Relaxed point defects in GeS (Pnma)

Each is one defect in a periodic cell, named by the atoms that it adds and removes. Nearby atoms may have rearranged, and its site needn't be the most stable one. Unless it was free, the lattice is the bulk crystal's, which may come from another functional.

P in place of one S atom (Ge24PS23, charge -1), relaxed in r2SCAN+rVV10:
48
Lattice="0 -3.6045 -8.8481 0 -10.8135 0 -10.5729 0 -4.4241" pbc="T T T"
Ge -9.226 -13.516 -12.683
S -8.903 -8.097 -11.162
S -8.86 -11.709 -11.125
S -8.851 -4.51 -11.138
Ge -6.521 -11.721 -10.38
Ge -6.587 -8.086 -10.446
Ge -6.5 -4.449 -10.382
Ge -1.288 -11.728 -9.375
Ge -1.309 -4.51 -9.38
S -6.942 -9.869 -8.865
S -6.935 -6.311 -8.86
S -3.648 -11.715 -8.804
S -3.634 -8.143 -8.779
S -3.661 -4.562 -8.806
P -6.805 -2.685 -8.767
Ge -9.156 -2.694 -8.366
Ge -9.297 -9.913 -8.3
Ge -9.296 -6.314 -8.309
Ge -4.163 -2.739 -7.293
Ge -3.976 -9.947 -7.193
Ge -3.977 -6.351 -7.193
S -8.989 -11.695 -6.72
S -8.987 -8.113 -6.707
S -9.009 -4.51 -6.729
S -1.635 -9.927 -6.554
S -1.632 -6.319 -6.569
S -1.7 -2.713 -6.566
Ge -6.648 -11.691 -6.158
Ge -6.674 -4.47 -6.189
Ge -6.633 -8.087 -6.098
Ge -1.289 -11.757 -4.984
Ge -1.3 -8.115 -4.981
Ge -1.283 -4.479 -4.999
S -6.919 -2.691 -4.582
S -6.918 -9.896 -4.517
S -6.944 -6.28 -4.545
S -3.639 -8.132 -4.353
S -3.618 -4.534 -4.363
S -3.636 -11.742 -4.343
Ge -9.234 -6.329 -3.875
Ge -9.23 -2.68 -3.883
Ge -4.002 -9.949 -2.78
Ge -3.977 -6.327 -2.77
Ge -3.994 -2.741 -2.776
S -1.652 -9.922 -2.113
S -1.621 -6.325 -2.118
S -1.643 -2.707 -2.119
Ge -1.284 -4.507 -0.547

P in place of one S atom (Ge24PS23, charge +1, atomic moments summing to 1.4 μB), loosely relaxed in r2SCAN+rVV10:
48
Lattice="0 -3.6045 -8.8481 0 -10.8135 0 -10.5729 0 -4.4241" pbc="T T T"
S -8.741 -11.716 -11.19
S -8.814 -8.108 -11.195
S -8.763 -4.503 -11.191
Ge -6.493 -8.084 -10.499
Ge -6.452 -11.714 -10.374
Ge -6.475 -4.453 -10.382
Ge -1.331 -11.732 -9.373
Ge -1.344 -8.126 -9.375
Ge -1.34 -4.507 -9.377
S -6.886 -9.873 -8.926
S -6.887 -6.306 -8.924
P -6.926 -2.687 -8.809
S -3.628 -11.746 -8.694
S -3.643 -8.134 -8.71
S -3.631 -4.519 -8.698
Ge -9.283 -9.899 -8.381
Ge -9.282 -6.313 -8.383
Ge -9.278 -2.692 -8.341
Ge -3.957 -9.948 -7.122
Ge -3.95 -6.335 -7.121
Ge -3.915 -2.739 -7.089
S -9.034 -11.699 -6.763
S -8.972 -8.105 -6.782
S -9.021 -4.501 -6.771
S -1.609 -9.923 -6.505
S -1.604 -6.312 -6.503
S -1.576 -2.717 -6.499
Ge -6.695 -11.727 -6.223
Ge -6.605 -8.08 -6.181
Ge -6.685 -4.435 -6.242
Ge -1.303 -11.72 -4.906
Ge -1.312 -8.118 -4.911
Ge -1.303 -4.509 -4.9
S -6.895 -9.917 -4.608
S -6.91 -6.27 -4.615
S -6.924 -2.691 -4.63
S -3.686 -11.744 -4.353
S -3.691 -8.14 -4.348
S -3.682 -4.53 -4.337
Ge -9.174 -9.911 -3.893
Ge -9.192 -6.326 -3.911
Ge -9.229 -2.704 -3.89
Ge -4.088 -9.95 -2.795
Ge -4.074 -6.353 -2.783
Ge -4.078 -2.724 -2.782
S -1.763 -9.922 -2.092
S -1.743 -6.329 -2.089
S -1.754 -2.713 -2.085

P in place of one S atom (Ge24PS23, atomic moments summing to 0.7 μB), relaxed in r2SCAN+rVV10:
48
Lattice="0 -3.6045 -8.8481 0 -10.8135 0 -10.5729 0 -4.4241" pbc="T T T"
S -8.856 -8.111 -11.177
S -8.801 -4.517 -11.168
S -8.796 -11.721 -11.147
Ge -6.547 -8.083 -10.453
Ge -6.507 -11.72 -10.364
Ge -6.495 -4.447 -10.378
S -6.941 -9.868 -8.877
S -6.941 -6.306 -8.883
S -3.628 -11.731 -8.752
S -3.634 -4.536 -8.751
P -6.903 -2.686 -8.797
S -3.619 -8.133 -8.742
Ge -9.309 -9.908 -8.337
Ge -9.31 -6.311 -8.342
Ge -9.242 -2.701 -8.342
Ge -3.971 -9.941 -7.165
Ge -3.961 -6.338 -7.155
Ge -4.011 -2.732 -7.184
S -9.019 -11.699 -6.754
S -9.013 -4.515 -6.755
S -9 -8.107 -6.746
S -1.638 -9.915 -6.513
S -1.621 -6.301 -6.515
S -1.646 -2.697 -6.523
Ge -6.658 -11.714 -6.211
Ge -6.66 -4.469 -6.214
Ge -6.64 -8.094 -6.147
Ge -1.327 -11.72 -4.924
Ge -1.331 -8.104 -4.925
Ge -1.309 -4.476 -4.938
S -6.93 -9.912 -4.579
S -6.957 -6.287 -4.591
S -6.937 -2.694 -4.625
S -3.681 -11.736 -4.355
S -3.684 -8.122 -4.353
S -3.659 -4.529 -4.354
Ge -9.21 -9.918 -3.858
Ge -9.228 -6.334 -3.881
Ge -9.234 -2.702 -3.885
Ge -4.05 -9.937 -2.783
Ge -4.028 -6.33 -2.767
Ge -4.043 -2.727 -2.774
S -1.7 -9.916 -2.126
S -1.676 -6.316 -2.126
S -1.695 -2.704 -2.119
Ge -1.299 -8.116 -0.556
Ge -1.295 -4.505 -0.556
Ge -1.312 -0.899 -0.55

One S vacancy (Ge24S23), loosely relaxed in r2SCAN+rVV10:
47
Lattice="0 -3.6045 -8.8481 0 -10.8135 0 -10.5729 0 -4.4241" pbc="T T T"
S -8.822 -11.795 -11.214
S -9.056 -4.381 -11.225
S -8.908 -8.112 -11.138
Ge -6.468 -12.013 -10.667
Ge -6.56 -7.975 -10.52
Ge -7.485 -3.661 -9.626
Ge -1.379 -11.748 -9.37
Ge -1.331 -8.133 -9.347
S -6.778 -9.965 -9.067
S -6.947 -5.979 -8.984
S -3.719 -11.796 -8.771
S -3.689 -8.114 -8.792
S -3.627 -4.511 -8.782
Ge -9.056 -10.027 -8.436
Ge -9.231 -6.339 -8.29
Ge -9.524 -2.906 -8.172
Ge -4.056 -9.941 -7.237
Ge -3.962 -6.308 -7.196
Ge -3.938 -2.769 -7.137
S -8.679 -11.838 -6.854
S -8.826 -8.187 -6.806
S -1.679 -9.942 -6.62
S -1.607 -6.322 -6.596
S -1.595 -2.704 -6.563
S -9.115 -4.602 -6.549
Ge -6.509 -8.096 -6.129
Ge -6.734 -4.431 -6.111
Ge -6.42 -11.753 -6.024
Ge -1.284 -11.699 -4.992
Ge -1.265 -8.145 -5.035
Ge -1.226 -4.514 -4.999
S -6.832 -9.902 -4.496
S -6.849 -6.263 -4.533
S -3.625 -11.773 -4.374
S -3.598 -8.149 -4.396
S -6.928 -2.698 -4.422
S -3.576 -4.509 -4.347
Ge -9.231 -9.88 -4.046
Ge -9.188 -6.345 -3.883
Ge -9.245 -2.709 -3.885
Ge -3.974 -9.955 -2.807
Ge -4 -6.357 -2.828
Ge -3.956 -2.739 -2.748
S -1.647 -9.92 -2.155
S -1.694 -6.341 -2.084
S -1.623 -2.723 -2.097
Ge -1.309 -0.882 -0.547

One S vacancy (Ge24S23, charge +2), loosely relaxed in HSE06:
47
Lattice="0 -3.6045 -8.8481 0 -10.8135 0 -10.5729 0 -4.4241" pbc="T T T"
Ge -9.318 -9.912 -12.665
Ge -9.403 -6.315 -12.612
S -8.992 -11.755 -11.11
S -8.98 -8.114 -11.08
S -9.025 -4.428 -11.108
Ge -6.626 -11.441 -10.888
Ge -6.7 -4.699 -10.895
Ge -6.589 -8.068 -10.585
Ge -1.283 -8.195 -9.336
S -6.884 -9.925 -9.067
S -6.925 -6.221 -9.072
S -3.628 -11.765 -8.812
S -3.618 -8.134 -8.803
S -3.563 -4.537 -8.846
Ge -9.213 -9.916 -8.356
Ge -9.216 -6.271 -8.285
Ge -9.902 -2.725 -7.881
Ge -3.978 -9.96 -7.245
Ge -3.946 -6.317 -7.248
Ge -3.932 -2.76 -7.249
S -8.798 -8.095 -6.782
S -8.903 -11.68 -6.709
S -1.642 -9.935 -6.566
S -1.62 -6.326 -6.573
S -8.874 -4.519 -6.588
S -1.637 -2.729 -6.581
Ge -6.573 -11.709 -6
Ge -6.507 -8.074 -6.026
Ge -6.536 -4.443 -5.832
Ge -1.322 -11.729 -5.017
Ge -1.284 -8.129 -4.969
Ge -1.338 -4.532 -5.004
S -6.921 -9.886 -4.498
S -3.614 -11.763 -4.364
S -3.607 -8.146 -4.374
S -3.649 -4.543 -4.361
S -6.88 -6.352 -4.303
S -6.976 -2.586 -4.28
Ge -9.285 -9.891 -3.939
Ge -3.931 -9.947 -2.761
Ge -3.939 -6.374 -2.788
Ge -3.885 -2.743 -2.806
S -1.589 -9.913 -2.164
S -1.638 -6.318 -2.136
S -1.514 -2.731 -2.094
Ge -1.299 -8.123 -0.568
Ge -1.233 -0.833 -0.531

One S vacancy (Ge24S23, charge +1, atomic moments summing to 0.4 μB), relaxed in HSE06:
47
Lattice="0 -3.6045 -8.8481 0 -10.8135 0 -10.5729 0 -4.4241" pbc="T T T"
Ge -9.241 -6.298 -12.672
S -8.934 -11.728 -11.136
S -8.896 -8.11 -11.115
S -8.895 -4.443 -11.119
Ge -6.635 -11.789 -10.513
Ge -6.568 -8.039 -10.489
Ge -6.657 -4.261 -10.4
S -6.897 -9.95 -8.971
S -6.93 -6.189 -8.933
S -3.621 -11.768 -8.815
S -3.599 -8.131 -8.81
S -3.566 -4.543 -8.831
Ge -9.223 -9.928 -8.33
Ge -9.255 -6.296 -8.311
Ge -9.93 -2.732 -7.946
Ge -3.976 -9.954 -7.248
Ge -3.951 -6.332 -7.233
Ge -3.93 -2.758 -7.237
S -8.878 -8.106 -6.757
S -8.948 -11.702 -6.701
S -1.629 -9.931 -6.589
S -1.617 -6.324 -6.57
S -9.035 -4.545 -6.632
S -1.615 -2.729 -6.586
Ge -6.603 -11.716 -6.063
Ge -6.56 -8.08 -6.085
Ge -6.65 -4.447 -6.083
Ge -1.31 -11.716 -5.032
Ge -1.283 -8.128 -4.981
Ge -1.344 -4.531 -5.003
S -6.914 -9.9 -4.5
S -6.86 -6.279 -4.481
S -6.929 -2.678 -4.452
S -3.613 -11.756 -4.392
S -3.611 -8.154 -4.375
S -3.653 -4.537 -4.364
Ge -9.252 -9.908 -3.903
Ge -9.214 -6.305 -3.864
Ge -3.933 -9.959 -2.786
Ge -4.008 -6.378 -2.792
Ge -3.955 -2.722 -2.82
S -1.599 -9.923 -2.179
S -1.673 -6.319 -2.148
S -1.534 -2.725 -2.141
Ge -1.297 -8.117 -0.59
Ge -1.233 -0.854 -0.555
Ge -1.262 -4.58 -0.528

One S vacancy (Ge24S23), loosely relaxed in HSE06:
47
Lattice="0 -3.6045 -8.8481 0 -10.8135 0 -10.5729 0 -4.4241" pbc="T T T"
S -8.805 -11.796 -11.212
S -9.067 -4.39 -11.237
S -8.895 -8.109 -11.133
Ge -6.462 -12.002 -10.685
Ge -6.564 -7.97 -10.511
Ge -7.529 -3.667 -9.626
Ge -1.379 -11.743 -9.38
Ge -1.339 -8.129 -9.349
S -6.785 -9.964 -9.079
S -6.944 -5.954 -8.987
S -3.706 -11.797 -8.771
S -3.684 -8.121 -8.794
S -3.613 -4.509 -8.783
Ge -9.052 -10.021 -8.43
Ge -9.212 -6.329 -8.275
Ge -9.506 -2.915 -8.159
Ge -4.036 -9.946 -7.236
Ge -3.953 -6.313 -7.208
Ge -3.923 -2.768 -7.142
S -8.677 -11.831 -6.853
S -8.827 -8.187 -6.799
S -1.683 -9.941 -6.612
S -1.617 -6.323 -6.587
S -1.598 -2.708 -6.56
S -9.112 -4.603 -6.533
Ge -6.52 -8.087 -6.136
Ge -6.739 -4.452 -6.116
Ge -6.439 -11.738 -6.014
Ge -1.291 -11.705 -4.989
Ge -1.276 -8.146 -5.029
Ge -1.246 -4.515 -4.996
S -6.834 -9.877 -4.503
S -6.855 -6.27 -4.528
S -3.624 -11.773 -4.373
S -3.601 -8.134 -4.399
S -3.582 -4.527 -4.352
S -6.926 -2.717 -4.444
Ge -9.218 -9.884 -4.037
Ge -9.185 -6.336 -3.876
Ge -9.231 -2.714 -3.886
Ge -3.956 -9.949 -2.824
Ge -4.003 -6.356 -2.819
Ge -3.949 -2.748 -2.762
S -1.657 -9.927 -2.144
S -1.707 -6.331 -2.088
S -1.636 -2.727 -2.097
Ge -1.303 -0.896 -0.545

One S vacancy (Ge24S23, charge -1, atomic moments summing to 0.6 μB), relaxed in HSE06:
47
Lattice="0 -3.6045 -8.8481 0 -10.8135 0 -10.5729 0 -4.4241" pbc="T T T"
Ge -9.084 -6.214 -12.562
S -8.827 -11.672 -11.322
S -8.811 -8.133 -11.157
S -8.652 -4.307 -11.038
Ge -6.541 -11.816 -10.648
Ge -6.527 -8.103 -10.323
Ge -7.222 -3.229 -9.421
S -6.896 -10.07 -8.912
S -3.646 -11.791 -8.756
S -3.63 -8.161 -8.768
S -6.912 -6.372 -8.77
S -3.601 -4.543 -8.762
Ge -9.207 -10.051 -8.358
Ge -9.215 -6.419 -8.355
Ge -9.412 -2.81 -8.257
Ge -3.963 -9.972 -7.184
Ge -3.948 -6.352 -7.195
Ge -3.89 -2.78 -7.141
S -9.015 -8.227 -6.751
S -8.926 -11.817 -6.724
S -9.117 -4.583 -6.684
S -1.625 -9.942 -6.586
S -1.618 -6.329 -6.548
S -1.558 -2.738 -6.545
Ge -6.654 -8.099 -6.325
Ge -6.77 -4.434 -6.297
Ge -6.604 -11.724 -6.131
Ge -1.287 -11.733 -4.966
Ge -1.292 -8.142 -4.986
Ge -1.273 -4.521 -4.938
S -6.891 -6.266 -4.734
S -6.866 -9.9 -4.598
S -6.888 -2.729 -4.557
S -3.637 -11.757 -4.412
S -3.624 -8.146 -4.394
S -3.63 -4.521 -4.39
Ge -9.181 -6.268 -4.019
Ge -9.166 -9.948 -3.918
Ge -4.022 -9.953 -2.836
Ge -4.041 -6.348 -2.819
Ge -4.034 -2.743 -2.819
S -1.697 -9.935 -2.153
S -1.71 -2.738 -2.16
S -1.693 -6.329 -2.12
Ge -1.331 -8.136 -0.565
Ge -1.307 -4.514 -0.567
Ge -1.303 -0.928 -0.583

One S vacancy (Ge24S23, charge -2), loosely relaxed in HSE06:
47
Lattice="0 -3.6045 -8.8481 0 -10.8135 0 -10.5729 0 -4.4241" pbc="T T T"
Ge -9.076 -6.14 -12.49
S -8.882 -11.633 -11.338
S -8.849 -8.137 -11.179
S -8.502 -4.279 -10.955
Ge -6.631 -11.765 -10.604
Ge -6.575 -8.15 -10.345
Ge -6.865 -3.229 -9.365
S -6.955 -10.044 -8.896
S -3.624 -11.795 -8.768
S -3.57 -8.174 -8.768
S -6.939 -6.445 -8.774
S -3.536 -4.591 -8.782
Ge -9.177 -2.742 -8.475
Ge -9.238 -6.413 -8.372
Ge -9.256 -10.051 -8.298
Ge -3.946 -9.98 -7.188
Ge -3.917 -6.376 -7.201
Ge -3.945 -2.816 -7.205
S -9.117 -4.551 -6.795
S -8.936 -11.816 -6.719
S -9.064 -8.212 -6.721
S -1.634 -9.952 -6.551
S -1.615 -6.331 -6.506
S -1.617 -2.742 -6.514
Ge -6.697 -8.09 -6.338
Ge -6.796 -4.417 -6.334
Ge -6.631 -11.7 -6.137
Ge -1.303 -11.756 -4.914
Ge -1.318 -8.148 -4.947
Ge -1.305 -4.498 -4.888
S -6.951 -6.259 -4.764
S -6.88 -9.891 -4.585
S -6.925 -2.716 -4.577
S -3.685 -11.765 -4.392
S -3.658 -8.142 -4.375
S -3.688 -4.54 -4.371
Ge -9.219 -6.257 -4.076
Ge -9.148 -9.98 -3.844
Ge -4.066 -9.961 -2.813
Ge -4.07 -6.364 -2.772
Ge -4.063 -2.753 -2.806
S -1.7 -9.942 -2.15
S -1.714 -2.748 -2.212
S -1.661 -6.345 -2.128
Ge -1.299 -8.141 -0.575
Ge -1.25 -4.511 -0.624
Ge -1.25 -0.955 -0.62

One S vacancy (Ge32S31), relaxed in r2SCAN+D4:
63
Lattice="0 7.1931 8.9069 0 7.1931 -8.9069 -10.618 -21.5794 0" pbc="T T T"
S -8.951 -11.691 -6.761
S -1.63 4.493 -6.62
Ge -6.615 -8.128 -6.113
Ge -6.615 -4.46 -6.113
Ge -1.325 2.696 -5.037
Ge -1.318 6.302 -5.028
S -6.93 -9.95 -4.514
S -6.919 -6.294 -4.537
S -3.68 -0.874 -4.387
S -3.68 2.672 -4.387
Ge -9.074 -13.487 -4.096
Ge -9.275 -9.892 -3.89
Ge -3.967 -2.692 -2.812
Ge -3.927 0.899 -2.769
S -8.956 -15.223 -2.393
S -8.956 -11.751 -2.393
S -8.97 -8.098 -2.29
S -1.614 4.489 -2.184
S -1.623 8.092 -2.202
S -1.584 0.899 -2.142
Ge -6.634 -11.707 -1.7
Ge -6.621 -8.092 -1.674
Ge -6.621 -4.496 -1.674
Ge -6.634 -0.881 -1.7
Ge -1.326 -0.913 -0.56
Ge -1.326 2.711 -0.56
Ge -1.309 6.3 -0.614
Ge -1.309 9.884 -0.614
S -6.923 -13.487 -0.081
S -6.898 -9.907 -0.091
S -6.922 -6.294 -0.082
S -6.898 -2.681 -0.091
S -3.653 -4.499 0.033
S -3.653 6.297 0.033
S -3.684 -0.905 0.061
S -3.684 2.704 0.061
Ge -9.231 -17.07 0.551
Ge -9.263 -13.487 0.568
Ge -9.231 -9.904 0.551
Ge -9.269 -6.294 0.559
Ge -3.929 -6.294 1.633
Ge -3.981 -2.723 1.638
Ge -3.977 0.899 1.649
Ge -3.981 4.522 1.638
S -8.951 -8.09 2.146
S -8.961 -15.294 2.159
S -8.961 -11.681 2.159
S -1.631 0.899 2.279
S -1.63 4.499 2.286
S -1.581 8.092 2.269
Ge -6.743 -7.84 3.043
Ge -6.743 -4.748 3.043
Ge -1.318 2.69 3.879
Ge -1.325 6.296 3.87
S -6.93 -9.831 4.393
S -3.677 -0.905 4.506
S -3.677 2.704 4.506
Ge -9.266 -13.487 5.025
Ge -9.275 -9.889 5.017
Ge -3.967 -2.703 6.095
Ge -3.981 0.899 6.095
S -8.97 -11.683 6.616
S -1.614 4.502 6.723

Ga in place of one Ge atom (GaGe23S24, charge +1), relaxed in r2SCAN+rVV10:
48
Lattice="0 -3.6045 -8.8481 0 -10.8135 0 -10.5729 0 -4.4241" pbc="T T T"
Ga -9.251 -13.542 -12.443
S -8.968 -8.11 -11.192
S -9.058 -11.672 -11.143
S -9.04 -4.569 -11.115
Ge -6.644 -11.705 -10.541
Ge -6.604 -8.083 -10.541
Ge -6.622 -4.488 -10.524
Ge -1.258 -8.106 -9.34
S -6.948 -9.898 -8.963
S -6.961 -2.693 -8.956
S -6.922 -6.288 -8.941
S -3.525 -11.753 -8.758
S -3.599 -8.124 -8.786
S -3.465 -4.505 -8.779
Ge -9.288 -9.903 -8.362
Ge -9.286 -6.298 -8.34
Ge -9.312 -2.72 -8.323
Ge -3.941 -9.943 -7.201
Ge -3.927 -6.317 -7.216
Ge -3.921 -2.743 -7.187
S -8.948 -11.718 -6.784
S -8.968 -8.1 -6.76
S -8.942 -4.511 -6.739
S -1.631 -9.918 -6.528
S -1.626 -6.302 -6.541
S -1.627 -2.709 -6.472
Ge -6.646 -11.705 -6.118
Ge -6.659 -8.058 -6.118
Ge -6.611 -4.476 -6.085
Ge -1.32 -8.11 -4.951
Ge -1.317 -11.705 -4.919
Ge -1.288 -4.524 -4.915
S -7.174 -9.896 -4.603
S -6.979 -6.294 -4.509
S -6.996 -2.672 -4.516
S -3.67 -8.118 -4.357
S -3.662 -11.738 -4.338
S -3.616 -4.52 -4.267
Ge -9.313 -6.295 -3.932
Ge -9.326 -2.723 -3.921
Ge -3.984 -9.928 -2.771
Ge -3.948 -6.353 -2.72
Ge -3.912 -2.7 -2.699
S -1.613 -9.89 -2.211
S -1.579 -6.332 -2.083
S -1.526 -2.657 -2.075
Ge -1.216 -8.163 -0.578
Ge -1.168 -0.789 -0.602

Ga in place of one Ge atom (GaGe47S48, charge -1), relaxed in r2SCAN+rVV10:
96
Lattice="-10.5729 0 8.8481 10.5729 0 8.8481 0 10.8135 8.8481" pbc="T T T"
S -1.62 0.905 2.275
Ge -1.301 2.71 3.858
S 3.669 0.904 4.379
Ge 1.321 0.906 4.985
Ge 1.335 4.521 4.985
Ge -3.982 0.902 6.069
S 1.617 2.711 6.589
S 1.616 6.321 6.611
S -1.611 0.904 6.683
S -1.609 4.513 6.679
Ge 3.978 2.711 7.208
Ge -1.312 2.711 8.277
Ge -1.299 6.322 8.268
S -6.921 0.904 8.822
S 3.675 0.905 8.808
S 3.682 4.507 8.813
S -3.676 2.711 8.881
S 6.927 2.692 8.885
S -3.67 6.317 8.888
Ga -9.478 0.902 9.368
Ge 1.313 0.906 9.422
Ge 1.32 4.506 9.431
Ge 1.316 8.126 9.484
Ge -4.016 0.9 10.468
Ge 6.591 0.902 10.473
Ge -3.98 4.513 10.485
Ge 6.605 4.489 10.473
Ge -3.968 8.13 10.478
S 1.614 2.699 11.025
S 1.616 6.283 11.04
S -1.629 0.903 11.092
S -9.001 2.747 11.084
S -1.61 4.509 11.102
S -1.608 8.113 11.105
S 1.565 9.87 11.087
Ge -6.671 2.721 11.621
Ge 3.982 2.704 11.644
Ge 3.895 9.902 11.619
Ge -6.59 6.326 11.653
Ge 3.983 6.305 11.655
Ge -1.308 2.701 12.691
Ge -1.309 6.311 12.706
Ge -1.301 9.91 12.705
S 3.678 0.908 13.246
S 3.688 4.497 13.245
S -6.885 8.128 13.245
S -3.664 2.698 13.326
S 6.899 2.704 13.319
S -6.874 4.535 13.259
S -3.675 6.311 13.309
S 6.899 6.306 13.309
S 3.695 8.092 13.263
S -3.674 9.913 13.32
Ge 1.332 8.097 13.838
Ge 1.306 0.907 13.869
Ge 1.318 4.497 13.863
Ge -3.942 0.902 14.937
Ge -3.949 4.505 14.921
Ge 6.591 4.505 14.915
Ge -3.98 8.109 14.915
Ge 6.622 8.107 14.921
S 1.616 9.91 15.437
S -1.564 0.903 15.535
S 1.614 2.709 15.457
S -1.586 4.515 15.507
S 1.617 6.297 15.463
S -1.606 8.11 15.521
S 8.985 8.103 15.506
Ge 3.992 2.673 16.111
Ge -6.602 6.335 16.078
Ge 3.973 6.285 16.084
Ge -6.587 9.947 16.109
Ge 3.977 9.912 16.057
Ge -1.223 2.684 17.135
Ge -1.297 6.301 17.111
Ge -1.311 9.908 17.122
Ge 9.356 9.934 17.134
S 3.685 4.497 17.698
S -3.668 6.303 17.735
S -6.893 8.122 17.693
S 3.683 8.115 17.663
S -3.676 9.905 17.729
S 6.932 9.923 17.737
Ge 1.32 4.494 18.334
Ge 1.319 8.113 18.278
Ge -3.979 8.102 19.333
S 1.615 6.338 19.89
S -1.609 8.114 19.95
S 1.613 9.922 19.871
S -1.608 4.508 19.951
Ge 3.981 9.924 20.493
Ge -1.307 9.918 21.54
Ge -1.306 6.312 21.552
S -3.663 9.918 22.177
Ge 1.319 8.123 22.707
S 1.607 9.912 24.301

Ga in place of one Ge atom (GaGe47S48, atomic moments summing to 0.6 μB), relaxed in r2SCAN+rVV10:
96
Lattice="-10.5729 0 8.8481 10.5729 0 8.8481 0 10.8135 8.8481" pbc="T T T"
S -1.624 0.906 2.289
Ge -1.334 2.714 3.873
S 3.655 0.905 4.361
Ge 1.293 0.903 4.992
Ge 1.297 4.511 4.991
Ge -3.998 0.9 6.06
S 1.6 2.703 6.586
S 1.6 6.311 6.591
S -1.628 0.904 6.664
S -1.618 4.518 6.667
Ge 3.968 2.706 7.191
Ge -1.328 2.709 8.263
Ge -1.317 6.319 8.271
S -6.952 0.905 8.754
S 3.678 0.904 8.793
S 3.673 4.502 8.795
S -3.695 2.704 8.871
S 6.94 2.693 8.887
S -3.685 6.318 8.871
Ge 1.314 0.904 9.405
Ge 1.309 4.497 9.406
Ge 1.294 8.099 9.403
Ga -9.227 0.91 9.532
Ge -3.982 0.902 10.473
Ge 6.597 0.906 10.484
Ge -3.99 4.513 10.464
Ge 6.596 4.495 10.469
Ge -3.977 8.12 10.475
S -9.013 2.741 11.023
S 1.607 2.701 11.008
S 1.599 6.302 10.999
S 1.556 9.88 11.017
S -1.616 0.903 11.074
S -1.623 4.51 11.077
S -1.621 8.116 11.097
Ge -6.632 2.714 11.611
Ge 3.976 2.71 11.62
Ge -6.608 6.309 11.619
Ge 3.967 6.313 11.621
Ge 3.937 9.91 11.612
Ge -1.324 2.707 12.672
Ge -1.319 6.308 12.681
Ge -1.333 9.907 12.72
S 3.679 0.902 13.221
S -6.91 4.51 13.222
S 3.667 4.512 13.219
S -6.906 8.106 13.219
S 3.664 8.112 13.223
S -3.688 2.7 13.286
S 6.874 2.713 13.314
S -3.679 6.294 13.312
S 6.89 6.322 13.311
S -3.698 9.901 13.313
Ge 1.316 0.902 13.814
Ge 1.298 4.507 13.826
Ge 1.299 8.107 13.837
Ge -3.994 0.901 14.886
Ge -3.965 4.487 14.907
Ge 6.585 4.52 14.911
Ge -3.986 8.095 14.912
Ge 6.601 8.128 14.91
S 1.607 2.703 15.417
S 1.602 6.306 15.436
S 1.598 9.913 15.435
S -1.616 0.903 15.487
S -1.59 4.491 15.518
S -1.617 8.104 15.516
S 8.977 8.128 15.519
Ge 3.967 2.712 16.035
Ge -6.609 6.312 16.048
Ge 3.966 6.311 16.046
Ge -6.61 9.908 16.035
Ge 3.965 9.915 16.04
Ge -1.261 2.669 17.097
Ge -1.315 6.302 17.117
Ge -1.33 9.91 17.113
Ge 9.302 9.948 17.098
S 3.665 4.507 17.644
S -6.912 8.114 17.646
S 3.673 8.118 17.642
S -3.684 6.299 17.718
S -3.697 9.913 17.717
S 6.931 9.924 17.739
Ge 1.3 4.516 18.249
Ge 1.308 8.121 18.25
Ge -3.994 8.105 19.312
S 1.597 6.314 19.844
S -1.623 4.506 19.948
S -1.626 8.112 19.923
S 1.609 9.915 19.855
Ge 3.978 9.909 20.469
Ge -1.323 6.318 21.53
Ge -1.322 9.911 21.519
S -3.688 9.914 22.136
Ge 1.299 8.107 22.674
S 1.605 9.912 24.265

One Ge vacancy (Ge31S32), relaxed in r2SCAN+D4:
63
Lattice="0 7.1931 8.9069 0 7.1931 -8.9069 -10.618 -21.5794 0" pbc="T T T"
S -9.045 -11.666 -6.744
S -1.655 4.488 -6.599
Ge -6.622 -8.087 -6.13
Ge -6.622 -4.5 -6.13
Ge -1.334 2.697 -5.007
Ge -1.287 6.302 -5.043
S -6.911 -9.874 -4.551
S -6.929 -6.294 -4.542
S -3.681 -0.908 -4.36
S -3.681 2.706 -4.36
Ge -9.267 -13.487 -3.985
Ge -9.246 -9.874 -3.982
Ge -3.996 -2.714 -2.784
Ge -3.99 0.899 -2.783
S -8.987 -15.296 -2.389
S -8.987 -11.679 -2.389
S -8.949 -8.086 -2.364
S -1.648 0.899 -2.145
S -1.651 4.499 -2.119
S -1.67 8.092 -2.12
Ge -6.661 -11.658 -1.707
Ge -6.661 -0.93 -1.707
Ge -6.63 -8.022 -1.617
Ge -6.63 -4.565 -1.617
Ge -1.319 -0.897 -0.541
Ge -1.319 2.696 -0.541
Ge -1.324 6.295 -0.542
Ge -1.324 9.889 -0.542
S -6.948 -13.487 -0.142
S -6.955 -9.87 -0.111
S -7.006 -6.294 -0.129
S -6.955 -2.718 -0.111
S -3.678 -4.5 0.092
S -3.682 -0.903 0.085
S -3.682 2.701 0.085
S -3.678 6.298 0.092
Ge -9.314 -17.167 0.628
Ge -9.269 -13.487 0.557
Ge -9.314 -9.807 0.628
Ge -4.044 -6.294 1.667
Ge -4.012 -2.702 1.666
Ge -3.986 0.899 1.669
Ge -4.012 4.5 1.666
S -8.951 -15.26 2.131
S -8.951 -11.714 2.131
S -9.045 -8.115 2.163
S -1.634 0.899 2.285
S -1.655 4.503 2.308
S -1.667 8.092 2.328
Ge -6.786 -8.109 2.688
Ge -6.786 -4.479 2.688
Ge -1.287 2.689 3.864
Ge -1.334 6.294 3.9
S -6.951 -6.294 4.294
S -6.911 -9.908 4.356
S -3.662 -0.895 4.538
S -3.662 2.693 4.538
Ge -9.246 -9.907 4.925
Ge -9.265 -13.487 5
Ge -3.996 -2.681 6.123
Ge -4.004 0.899 6.106
S -8.949 -11.696 6.543
S -1.651 4.492 6.788
